Relaxed structures from a DFT study of these cases:
- bis(ethylcyclopentadienyl)ruthenium adsorbed on a full inhibitor layer of 3-hexyne (bound by hexyne → C6H9* + ½ H2; 3.2 per nm²) on bare Ru(0001)
- the reaction Ru(EtCp)2 → C14H17Ru* + H* (by C-H scission; Ru(EtCp)2 = bis(ethylcyclopentadienyl)ruthenium) at a full inhibitor layer of 3-hexyne (bound by hexyne → C6H9* + ½ H2; 3.2 per nm²) on bare Ru(0001)
- bis(ethylcyclopentadienyl)ruthenium adsorbed on a full inhibitor layer of 3-hexyne (bound by hexyne → C6H9* + ½ H2; 3.2 per nm²), less one molecule per cell, on bare Ru(0001)
- the reaction Ru(EtCp)2 → C14H17Ru* + H* (by C-H scission; Ru(EtCp)2 = bis(ethylcyclopentadienyl)ruthenium) at a full inhibitor layer of 3-hexyne (bound by hexyne → C6H9* + ½ H2; 3.2 per nm²), less one molecule per cell, on bare Ru(0001)

They can include metastable forms and reference structures, such as a clean host or a free molecule. Learned potentials proposed many of the starting structures, and made any amorphous part.

A slab (C44H63Ru101), relaxed in r2SCAN+rVV10 with the first 50 atoms held:
208
Lattice="13.485 0 0 -6.7425 11.6784 0 0 0 30" pbc="T T F"
Ru 0 1.557 6
Ru 2.697 1.557 6
Ru 5.394 1.557 6
Ru 8.091 1.557 6
Ru 10.788 1.557 6
Ru -1.349 3.893 6
Ru 1.348 3.893 6
Ru 4.045 3.893 6
Ru 6.742 3.893 6
Ru 9.439 3.893 6
Ru -2.697 6.229 6
Ru 0 6.229 6
Ru 2.697 6.229 6
Ru 5.394 6.229 6
Ru 8.091 6.229 6
Ru -4.046 8.564 6
Ru -1.349 8.564 6
Ru 1.348 8.564 6
Ru 4.045 8.564 6
Ru 6.742 8.564 6
Ru -5.394 10.9 6
Ru -2.697 10.9 6
Ru 0 10.9 6
Ru 2.697 10.9 6
Ru 5.394 10.9 6
Ru 1.348 0.779 8.126
Ru 4.045 0.779 8.126
Ru 6.742 0.779 8.126
Ru 9.439 0.779 8.126
Ru 12.136 0.779 8.126
Ru 0 3.114 8.126
Ru 2.697 3.114 8.126
Ru 5.394 3.114 8.126
Ru 8.091 3.114 8.126
Ru 10.788 3.114 8.126
Ru -1.349 5.45 8.126
Ru 1.348 5.45 8.126
Ru 4.045 5.45 8.126
Ru 6.742 5.45 8.126
Ru 9.439 5.45 8.126
Ru -2.697 7.786 8.126
Ru 0 7.786 8.126
Ru 2.697 7.786 8.126
Ru 5.394 7.786 8.126
Ru 8.091 7.786 8.126
Ru -4.046 10.121 8.126
Ru -1.349 10.121 8.126
Ru 1.348 10.121 8.126
Ru 4.045 10.121 8.126
Ru 6.742 10.121 8.126
Ru -0.015 1.567 10.242
Ru 2.701 1.566 10.24
Ru 8.086 1.579 10.229
Ru 1.34 3.897 10.207
Ru 4.055 3.878 10.228
Ru 6.75 3.879 10.243
Ru 9.449 3.91 10.236
Ru -2.707 6.229 10.247
Ru 2.712 6.208 10.239
Ru -4.039 8.566 10.218
Ru 1.353 8.563 10.239
Ru 4.039 8.555 10.229
Ru 6.726 8.576 10.213
Ru -2.7 10.897 10.242
Ru 0.001 10.908 10.236
Ru 2.7 10.908 10.226
Ru 5.403 10.894 10.228
Ru 5.403 1.579 10.252
Ru 10.781 1.569 10.25
Ru -1.348 3.901 10.254
Ru -0.027 6.236 10.256
Ru 5.39 6.214 10.27
Ru 8.091 6.233 10.259
Ru -1.347 8.558 10.259
Ru -5.384 10.886 10.261
Ru 12.034 0.749 12.343
Ru 1.369 0.769 12.275
Ru 4.041 0.771 12.291
Ru 9.443 0.778 12.278
Ru 2.729 3.085 12.33
Ru 1.325 5.44 12.26
Ru 6.756 5.459 12.318
Ru 9.447 5.512 12.349
Ru 2.663 7.718 12.341
Ru 5.447 7.768 12.28
Ru 8.048 7.771 12.317
Ru 1.343 10.138 12.327
Ru 6.738 10.099 12.271
Ru -1.341 10.182 12.291
Ru 6.787 0.708 12.367
Ru 0.078 3.06 12.37
Ru 10.812 3.125 12.37
Ru 8.131 3.182 12.388
Ru -1.301 5.457 12.389
Ru 4.028 5.482 12.365
Ru -2.657 7.755 12.429
Ru 0.054 7.789 12.37
Ru 4.104 10.09 12.366
Ru -4.04 10.159 12.36
Ru 5.44 3.106 12.612
H -1.328 8.537 13.326
C -4.027 8.586 13.802
C 2.746 9.213 13.785
C -0.854 1.845 13.916
C 7.009 2.221 13.898
C 4.05 3.946 13.929
C 1.431 8.716 13.928
C 3.843 2.573 14.001
C 9.229 7.211 13.955
C 11.345 2.29 14.144
C 6.93 3.591 14.087
H 1.072 0.998 14.2
C 0.471 1.943 14.347
C -0.63 5.445 14.45
C 7.014 0.921 14.499
C 4.022 5.255 14.509
H 0.329 5.983 14.487
C 3.877 9.717 14.498
C -4.06 9.846 14.503
H 9.154 0.642 14.583
H -0.398 4.406 14.673
H 5.056 7.898 14.662
H 7.3 10.211 14.711
H 4.982 5.652 14.807
H 4.298 0.681 14.877
H -0.497 10.238 14.906
H 6.111 0.666 15.046
H -3.112 10.139 14.956
H 3.725 10.667 14.999
C 3.753 1.596 15.146
H 1.963 5.25 15.105
C 8.252 0.402 15.167
H 2.722 1.257 15.195
H 7.697 6.774 15.231
H -1.944 6.962 15.234
H 8.945 5.559 15.267
C 8.781 6.634 15.277
C 0.878 8.609 15.348
C 4.77 8.776 15.265
C -5.271 10.223 15.321
H 1.477 11.001 15.275
H 9.672 2.478 15.448
H 6.764 5.276 15.418
C 2.918 5.656 15.434
C 10.751 2.382 15.516
C 6.737 4.192 15.46
H 2.819 6.739 15.487
H -1.292 8.79 15.494
H 1.689 3.232 15.615
C -1.532 6.003 15.551
H 0.709 7.563 15.602
H 5.684 9.274 15.584
C -0.404 9.407 15.611
C 0.828 2.568 15.675
H -2.396 5.345 15.654
H -5.168 11.23 15.73
H 5.72 3.942 15.758
H 11.109 3.347 15.907
H 1.665 8.953 16.031
H 10.836 0.302 16.145
H -0.022 3.13 16.059
H 8.397 0.83 16.167
H 4.264 8.392 16.162
H -5.43 9.543 16.166
H 1.056 1.794 16.419
H 8.703 3.987 16.387
H -3.614 8.158 16.398
C 11.153 1.283 16.495
C 4.187 2.064 16.532
H 3.106 5.293 16.455
H 12.234 1.245 16.629
H 5.27 2.154 16.613
C 7.665 3.714 16.568
C 9.291 7.254 16.583
H -0.402 9.81 16.627
H 7.616 2.632 16.693
H 3.743 3.03 16.784
H 0.838 4.737 16.896
C -0.841 6.215 16.889
H -3.565 6.559 17.139
H 8.456 7.528 17.231
H 3.86 1.338 17.281
C 0.342 5.562 17.37
H 10.694 1.449 17.471
H 7.36 4.173 17.513
C -1.13 7.256 17.839
H -1.941 7.96 17.77
H 10.054 3.615 18.149
C 0.783 6.2 18.568
H -1.099 2.438 18.868
Ru -1.188 5.351 18.899
C -0.134 7.252 18.862
C 10.678 3.889 18.987
H 8.679 5.727 18.951
H 1.651 5.926 19.15
C -1.579 3.263 19.369
H -3.436 7.708 19.666
H -0.087 7.925 19.705
C 10.391 4.942 19.914
C 9.143 5.767 19.94
H 8.412 7.767 20.347
C -4.13 7.218 20.351
C -1.099 3.928 20.538
H 8.431 5.295 20.629
C -2.028 4.962 20.87
H -0.189 3.697 21.071
H -3.711 7.29 21.356
H -1.937 5.643 21.703

A slab (C44H63Ru101), relaxed in r2SCAN+rVV10 with the first 50 atoms held:
208
Lattice="13.485 0 0 -6.7425 11.6784 0 0 0 30" pbc="T T F"
Ru 0 1.557 6
Ru 2.697 1.557 6
Ru 5.394 1.557 6
Ru 8.091 1.557 6
Ru 10.788 1.557 6
Ru -1.349 3.893 6
Ru 1.348 3.893 6
Ru 4.045 3.893 6
Ru 6.742 3.893 6
Ru 9.439 3.893 6
Ru -2.697 6.229 6
Ru 0 6.229 6
Ru 2.697 6.229 6
Ru 5.394 6.229 6
Ru 8.091 6.229 6
Ru -4.046 8.564 6
Ru -1.349 8.564 6
Ru 1.348 8.564 6
Ru 4.045 8.564 6
Ru 6.742 8.564 6
Ru -5.394 10.9 6
Ru -2.697 10.9 6
Ru 0 10.9 6
Ru 2.697 10.9 6
Ru 5.394 10.9 6
Ru 1.348 0.779 8.126
Ru 4.045 0.779 8.126
Ru 6.742 0.779 8.126
Ru 9.439 0.779 8.126
Ru 12.136 0.779 8.126
Ru 0 3.114 8.126
Ru 2.697 3.114 8.126
Ru 5.394 3.114 8.126
Ru 8.091 3.114 8.126
Ru 10.788 3.114 8.126
Ru -1.349 5.45 8.126
Ru 1.348 5.45 8.126
Ru 4.045 5.45 8.126
Ru 6.742 5.45 8.126
Ru 9.439 5.45 8.126
Ru -2.697 7.786 8.126
Ru 0 7.786 8.126
Ru 2.697 7.786 8.126
Ru 5.394 7.786 8.126
Ru 8.091 7.786 8.126
Ru -4.046 10.121 8.126
Ru -1.349 10.121 8.126
Ru 1.348 10.121 8.126
Ru 4.045 10.121 8.126
Ru 6.742 10.121 8.126
Ru -0.006 1.571 10.241
Ru 2.707 1.578 10.247
Ru 8.09 1.567 10.244
Ru 10.793 1.569 10.232
Ru -1.34 3.901 10.247
Ru 1.345 3.9 10.201
Ru 4.054 3.882 10.221
Ru 9.448 3.902 10.237
Ru -2.698 6.233 10.232
Ru 2.709 6.208 10.247
Ru -4.043 8.556 10.237
Ru 4.038 8.556 10.227
Ru 6.736 8.579 10.214
Ru -2.699 10.893 10.245
Ru 0.011 10.901 10.239
Ru 2.698 10.906 10.235
Ru 5.403 10.885 10.216
Ru 5.417 1.576 10.25
Ru 6.737 3.871 10.253
Ru -0.025 6.232 10.252
Ru 5.388 6.212 10.266
Ru 8.102 6.235 10.261
Ru -1.356 8.548 10.262
Ru 1.349 8.563 10.252
Ru -5.4 10.886 10.259
Ru 12.109 0.743 12.321
Ru 1.364 0.773 12.273
Ru 4.045 0.759 12.266
Ru 9.458 0.79 12.285
Ru 2.752 3.082 12.316
Ru 8.12 3.131 12.34
Ru 10.805 3.129 12.347
Ru 1.334 5.44 12.265
Ru 9.474 5.434 12.295
Ru 6.767 5.484 12.286
Ru 8.061 7.735 12.348
Ru 5.45 7.78 12.279
Ru 6.737 10.113 12.275
Ru -1.33 10.167 12.276
Ru 6.807 0.722 12.381
Ru 0.079 3.086 12.378
Ru -1.325 5.452 12.376
Ru 4.049 5.509 12.393
Ru 2.666 7.725 12.35
Ru 0.077 7.77 12.382
Ru 1.335 10.142 12.359
Ru 4.084 10.12 12.353
Ru -4.036 10.208 12.365
Ru -2.735 7.785 12.467
Ru 5.467 3.111 12.697
H -1.324 8.508 13.281
C 2.724 9.201 13.795
C -0.901 1.89 13.919
C -3.768 8.87 13.934
C 11.211 1.97 13.983
C 4.222 4.184 14.006
C 1.415 8.685 13.96
C 6.579 2.043 14.08
C 3.744 2.887 14.072
C 7.174 3.292 14.126
C 9.036 7.684 14.107
H 1.09 1.29 14.282
C 0.371 2.132 14.43
C -0.735 5.586 14.438
C 3.804 9.825 14.487
H 5.568 0.264 14.614
C 6.524 0.772 14.647
H 0.213 5.045 14.582
C 4.238 5.472 14.585
H -0.496 6.639 14.595
C -3.644 10.135 14.553
H 5.08 8.099 14.661
H -2.637 10.498 14.74
H 9.616 0.812 14.777
H 5.208 5.905 14.804
H 7.336 5.252 14.891
H 3.971 0.988 15.003
H 3.533 10.739 15.001
C 10.391 1.501 15.141
H 2.172 5.57 15.164
C 4.846 9.023 15.208
C 3.635 1.993 15.268
C 7.158 4.247 15.284
H -2.7 5.61 15.282
H 5.776 9.587 15.299
H -0.681 9.929 15.275
H -5.671 10.302 15.256
H 9.026 6.015 15.447
H -1.232 8.268 15.407
C 0.942 8.503 15.403
H 2.579 1.864 15.472
H 9.827 2.354 15.519
H -1.893 4.097 15.513
C -1.735 5.177 15.527
C 3.149 5.904 15.521
C 8.916 7.095 15.481
H 3.119 6.989 15.598
H 6.751 7.093 15.627
C -4.662 10.565 15.58
H 1.265 11.146 15.556
C 0.612 2.827 15.747
H 1.446 3.528 15.705
H 6.156 4.265 15.715
H 1.026 7.447 15.666
C -0.468 8.969 15.743
H -4.637 11.641 15.743
C 7.399 0.341 15.796
H 11.892 0.109 15.859
H 1.657 9.03 16.048
H 8.065 1.14 16.105
H -0.272 3.363 16.073
H 9.182 4.019 16.08
H -3.727 7.48 16.063
C 7.613 7.425 16.204
H 4.527 8.732 16.22
C 11.216 0.87 16.254
C 8.146 3.971 16.414
H 7.5 8.492 16.372
H 0.838 2.09 16.528
H 5.402 2.45 16.456
H 3.304 5.505 16.533
H -4.467 10.086 16.548
C 4.317 2.445 16.553
H 6.773 0.073 16.653
H 11.826 1.633 16.737
H 3.994 3.447 16.84
H -0.569 9.074 16.826
H 7.97 2.993 16.867
C -1.32 5.686 16.893
H 10.581 0.409 17.016
H 0.867 5.207 17.004
H 8.019 4.721 17.197
H 7.588 6.927 17.178
H 4.058 1.763 17.368
C 0.005 5.68 17.444
H -3.183 6.634 17.703
C -2.127 6.448 17.806
H 10.378 2.493 18.296
H -0.469 1.952 18.627
C 0.017 6.443 18.649
Ru -1.339 4.754 18.911
C -1.308 6.922 18.875
C 11.023 2.886 19.067
C -1.072 2.604 19.239
H 0.877 6.631 19.272
H 8.644 4.13 19.404
H -1.63 7.537 19.701
C 10.603 3.774 20.108
H 9.518 6.364 20.135
C 9.2 4.236 20.339
C -0.623 3.316 20.39
H 0.378 3.305 20.793
C -1.735 4.035 20.925
C 9.082 5.667 20.851
H 8.037 5.938 21.009
H 8.723 3.555 21.056
H -1.712 4.664 21.801
H 9.604 5.795 21.8

A slab (C30H45Ru100), relaxed in r2SCAN+rVV10 with the first 50 atoms held:
175
Lattice="13.485 0 0 -6.7425 11.6784 0 0 0 25" pbc="T T F"
Ru 0 1.557 6
Ru 2.697 1.557 6
Ru 5.394 1.557 6
Ru 8.091 1.557 6
Ru 10.788 1.557 6
Ru -1.349 3.893 6
Ru 1.348 3.893 6
Ru 4.045 3.893 6
Ru 6.742 3.893 6
Ru 9.439 3.893 6
Ru -2.697 6.229 6
Ru 0 6.229 6
Ru 2.697 6.229 6
Ru 5.394 6.229 6
Ru 8.091 6.229 6
Ru -4.046 8.564 6
Ru -1.349 8.564 6
Ru 1.348 8.564 6
Ru 4.045 8.564 6
Ru 6.742 8.564 6
Ru -5.394 10.9 6
Ru -2.697 10.9 6
Ru 0 10.9 6
Ru 2.697 10.9 6
Ru 5.394 10.9 6
Ru 1.348 0.779 8.126
Ru 4.045 0.779 8.126
Ru 6.742 0.779 8.126
Ru 9.439 0.779 8.126
Ru 12.136 0.779 8.126
Ru 0 3.114 8.126
Ru 2.697 3.114 8.126
Ru 5.394 3.114 8.126
Ru 8.091 3.114 8.126
Ru 10.788 3.114 8.126
Ru -1.349 5.45 8.126
Ru 1.348 5.45 8.126
Ru 4.045 5.45 8.126
Ru 6.742 5.45 8.126
Ru 9.439 5.45 8.126
Ru -2.697 7.786 8.126
Ru 0 7.786 8.126
Ru 2.697 7.786 8.126
Ru 5.394 7.786 8.126
Ru 8.091 7.786 8.126
Ru -4.046 10.121 8.126
Ru -1.349 10.121 8.126
Ru 1.348 10.121 8.126
Ru 4.045 10.121 8.126
Ru 6.742 10.121 8.126
Ru -0.009 1.552 10.238
Ru 10.791 1.557 10.233
Ru -1.356 3.888 10.24
Ru 1.337 3.902 10.201
Ru 4.043 3.878 10.218
Ru 9.437 3.907 10.237
Ru 0 6.24 10.246
Ru 2.702 6.209 10.23
Ru -4.047 8.559 10.212
Ru -1.34 8.573 10.23
Ru 1.355 8.571 10.236
Ru 4.038 8.561 10.235
Ru -2.699 10.897 10.247
Ru 0.013 10.91 10.243
Ru 5.394 10.894 10.247
Ru 2.699 1.569 10.251
Ru 5.41 1.576 10.258
Ru 8.098 1.561 10.254
Ru 6.736 3.877 10.255
Ru -2.694 6.244 10.263
Ru 5.388 6.209 10.27
Ru 8.095 6.235 10.266
Ru 6.74 8.571 10.253
Ru -5.387 10.881 10.251
Ru 2.698 10.916 10.251
Ru 1.36 0.757 12.272
Ru 4.008 0.752 12.282
Ru 2.696 3.066 12.311
Ru 10.743 3.194 12.349
Ru 1.323 5.444 12.264
Ru -1.311 5.471 12.288
Ru 6.747 5.483 12.304
Ru 2.652 7.723 12.338
Ru -2.634 7.763 12.342
Ru -0.007 7.779 12.342
Ru 5.433 7.775 12.289
Ru -1.343 10.127 12.265
Ru 6.725 10.15 12.289
Ru 6.786 0.734 12.393
Ru 12.165 0.722 12.37
Ru 9.476 0.816 12.357
Ru 0.029 3.143 12.374
Ru 8.088 3.141 12.353
Ru 4.025 5.503 12.375
Ru 9.478 5.51 12.356
Ru 8.005 7.752 12.386
Ru -4.03 10.144 12.362
Ru 1.315 10.145 12.354
Ru 4.064 10.1 12.398
Ru 5.415 3.103 12.698
C -1.325 2.342 13.777
C -4.124 8.519 13.793
C 2.663 9.149 13.814
C 10.922 1.672 13.857
C -3.941 7.121 13.926
C 1.333 8.66 13.901
C 4.146 4.139 13.988
C 6.515 2.049 14.085
C 3.621 2.862 14.077
C 7.123 3.295 14.141
C -0.317 3.019 14.528
C 3.752 9.713 14.543
C -4.082 9.78 14.496
H 5.346 0.363 14.587
C 6.355 0.77 14.623
C 4.107 5.427 14.569
H 5.085 8.003 14.697
H 7.275 10.037 14.689
H -1.299 4.93 14.75
H 5.049 5.889 14.844
H -1.38 8.149 14.876
H 0.42 2.371 14.998
H 7.392 5.231 15.007
H 2.01 5.408 15.002
H -3.141 9.983 15.01
H 9.548 0.636 15.114
H 3.449 0.995 15.112
H -0.892 9.825 15.063
H 3.511 10.628 15.073
C 10.361 1.353 15.22
H 9.548 5.403 15.205
C -5.291 10.319 15.22
C 3.356 2.067 15.324
C -0.696 4.229 15.343
C 7.09 4.227 15.327
C 9.74 6.475 15.282
C 0.728 8.399 15.278
C 4.718 8.843 15.304
H -5.27 11.411 15.272
C 2.937 5.796 15.435
C -0.726 8.814 15.444
H 2.29 2.211 15.542
H -2.679 6.558 15.524
H 2.846 6.876 15.515
H 0.803 7.33 15.487
H 1.027 11.035 15.471
H 9.894 2.264 15.6
H 5.586 9.416 15.627
H 12.032 0.072 15.734
H 6.054 4.312 15.66
H 0.185 4.765 15.701
C 7.188 0.233 15.761
H 1.352 8.909 16.024
H 7.879 0.985 16.132
H 7.862 7.164 16.137
C 11.406 0.834 16.205
H -1.3 3.951 16.219
H 4.252 8.415 16.203
H -5.374 9.931 16.245
H 8.981 3.771 16.329
H 5.231 2.251 16.41
C 8.921 7.102 16.404
H 12.064 1.637 16.54
C 7.913 3.802 16.54
H 3.035 5.391 16.451
H -1.018 8.788 16.498
C 4.168 2.439 16.561
H -4.216 8.114 16.612
H -0.205 11.614 16.59
H 4.045 3.494 16.809
H 7.606 2.819 16.899
H 10.927 0.397 17.085
H 9.016 6.518 17.321
H 3.838 1.851 17.419
H 7.754 4.513 17.353

A slab (C38H54Ru101), relaxed in r2SCAN+rVV10 with the first 50 atoms held:
193
Lattice="13.485 0 0 -6.7425 11.6784 0 0 0 30" pbc="T T F"
Ru 0 1.557 6
Ru 2.697 1.557 6
Ru 5.394 1.557 6
Ru 8.091 1.557 6
Ru 10.788 1.557 6
Ru -1.349 3.893 6
Ru 1.348 3.893 6
Ru 4.045 3.893 6
Ru 6.742 3.893 6
Ru 9.439 3.893 6
Ru -2.697 6.229 6
Ru 0 6.229 6
Ru 2.697 6.229 6
Ru 5.394 6.229 6
Ru 8.091 6.229 6
Ru -4.046 8.564 6
Ru -1.349 8.564 6
Ru 1.348 8.564 6
Ru 4.045 8.564 6
Ru 6.742 8.564 6
Ru -5.394 10.9 6
Ru -2.697 10.9 6
Ru 0 10.9 6
Ru 2.697 10.9 6
Ru 5.394 10.9 6
Ru 1.348 0.779 8.126
Ru 4.045 0.779 8.126
Ru 6.742 0.779 8.126
Ru 9.439 0.779 8.126
Ru 12.136 0.779 8.126
Ru 0 3.114 8.126
Ru 2.697 3.114 8.126
Ru 5.394 3.114 8.126
Ru 8.091 3.114 8.126
Ru 10.788 3.114 8.126
Ru -1.349 5.45 8.126
Ru 1.348 5.45 8.126
Ru 4.045 5.45 8.126
Ru 6.742 5.45 8.126
Ru 9.439 5.45 8.126
Ru -2.697 7.786 8.126
Ru 0 7.786 8.126
Ru 2.697 7.786 8.126
Ru 5.394 7.786 8.126
Ru 8.091 7.786 8.126
Ru -4.046 10.121 8.126
Ru -1.349 10.121 8.126
Ru 1.348 10.121 8.126
Ru 4.045 10.121 8.126
Ru 6.742 10.121 8.126
Ru 10.788 1.556 10.23
Ru -1.355 3.891 10.24
Ru 1.343 3.896 10.238
Ru 4.044 3.88 10.223
Ru 6.75 3.9 10.237
Ru 9.436 3.906 10.23
Ru 2.709 6.207 10.238
Ru -4.046 8.559 10.216
Ru -1.334 8.576 10.246
Ru 1.352 8.564 10.233
Ru 4.033 8.559 10.24
Ru 6.734 8.568 10.245
Ru -2.704 10.893 10.234
Ru -0.002 10.914 10.247
Ru 5.39 10.896 10.244
Ru -0.012 1.549 10.253
Ru 2.69 1.559 10.256
Ru 5.392 1.56 10.262
Ru 8.099 1.564 10.252
Ru -2.691 6.239 10.258
Ru -0.001 6.243 10.256
Ru 5.382 6.222 10.253
Ru 8.099 6.241 10.262
Ru -5.383 10.89 10.255
Ru 2.698 10.915 10.254
Ru 1.352 0.749 12.295
Ru 6.807 0.773 12.299
Ru 8.06 3.145 12.288
Ru 10.736 3.195 12.339
Ru -1.315 5.468 12.295
Ru 1.324 5.453 12.276
Ru 6.756 5.451 12.289
Ru 2.676 7.714 12.347
Ru 5.423 7.765 12.294
Ru 6.72 10.139 12.286
Ru -1.341 10.179 12.283
Ru 12.142 0.732 12.39
Ru 4.057 0.831 12.364
Ru 9.432 0.82 12.369
Ru 0.011 3.139 12.389
Ru 2.617 3.067 12.364
Ru 5.497 3.067 12.363
Ru 4.054 5.452 12.379
Ru 9.446 5.498 12.367
Ru -2.612 7.761 12.365
Ru -0.017 7.793 12.367
Ru 8.006 7.765 12.365
Ru -4.031 10.143 12.364
Ru 4.074 10.09 12.399
Ru 1.307 10.179 12.36
C 12.128 2.275 13.82
C 4.071 3.759 13.755
C -4.065 8.48 13.774
C 2.657 9.231 13.801
C 10.826 1.725 13.873
C 4.059 2.337 13.893
C -4.033 7.061 13.89
C 1.368 8.65 13.858
C -0.369 3.006 14.547
C 4.077 4.982 14.51
C -4.008 9.732 14.49
C 3.766 9.725 14.548
H 4.863 7.861 14.74
H -1.445 4.875 14.754
H 1.955 5.167 14.812
H 7.359 10.016 14.776
H -3.039 9.948 14.943
H 0.426 2.413 15.001
H 5.038 5.238 14.959
H 9.324 0.77 15.094
H 9.681 5.32 15.134
H -0.177 7.769 15.092
H 3.597 10.669 15.054
H 3.819 0.667 15.227
H 6.244 1.284 15.239
C 10.152 1.48 15.215
C 9.45 6.384 15.246
C 0.684 8.439 15.201
H -0.505 10.248 15.158
C 4.126 1.716 15.277
C -0.776 4.226 15.338
C 4.65 8.775 15.315
C -5.182 10.255 15.28
C 2.889 5.362 15.352
H 7.323 6.051 15.38
H -5.134 11.344 15.379
H 9.675 2.423 15.509
H 0.089 4.82 15.636
H 2.916 6.423 15.602
H 5.602 9.239 15.575
H -3.219 6.818 15.837
C 0.235 9.765 15.806
H 11.76 0.204 15.927
C 5.526 1.809 15.877
H 3.401 2.232 15.921
H 1.391 7.937 15.873
H 1.079 10.454 15.901
H 5.852 2.849 15.954
C 8.113 6.536 15.963
H 7.838 7.587 16.074
C 11.117 1.004 16.301
H -1.323 3.951 16.252
H 2.858 4.791 16.291
H 4.168 8.46 16.252
H -5.228 9.83 16.293
H 11.772 1.812 16.629
H -0.209 9.614 16.79
H 5.55 1.355 16.871
H -3.514 8.641 16.929
H 8.147 6.078 16.955
H 10.57 0.634 17.17
H -0.972 6.718 17.437
H -3.342 11.254 17.592
C -2.856 9.067 17.669
H 5.825 10.453 17.828
C -2.764 10.448 18.02
H -2.561 6.35 18.073
H -5.996 10.936 18.185
C -1.625 6.865 18.309
C -1.908 8.329 18.449
H 7.096 8.415 18.359
C 6.583 10.498 18.61
C -1.76 10.575 19.027
C 6.865 9.111 19.172
C -1.233 9.273 19.289
H -0.836 5.16 19.386
H 6.217 11.173 19.386
C -0.98 6.232 19.533
H -1.447 11.492 19.5
H 5.955 8.725 19.649
H -0.001 6.67 19.737
Ru -3.364 9.286 19.768
H -0.453 9.043 19.999
H 8.502 6.897 20.243
C 7.979 9.072 20.172
H -1.604 6.379 20.416
C 8.673 7.898 20.612
H -5.303 11.2 20.841
C -4.989 10.172 20.93
C -3.882 8.272 21.629
C -3.99 9.682 21.823
H -3.224 7.607 22.167
H -3.425 10.27 22.529
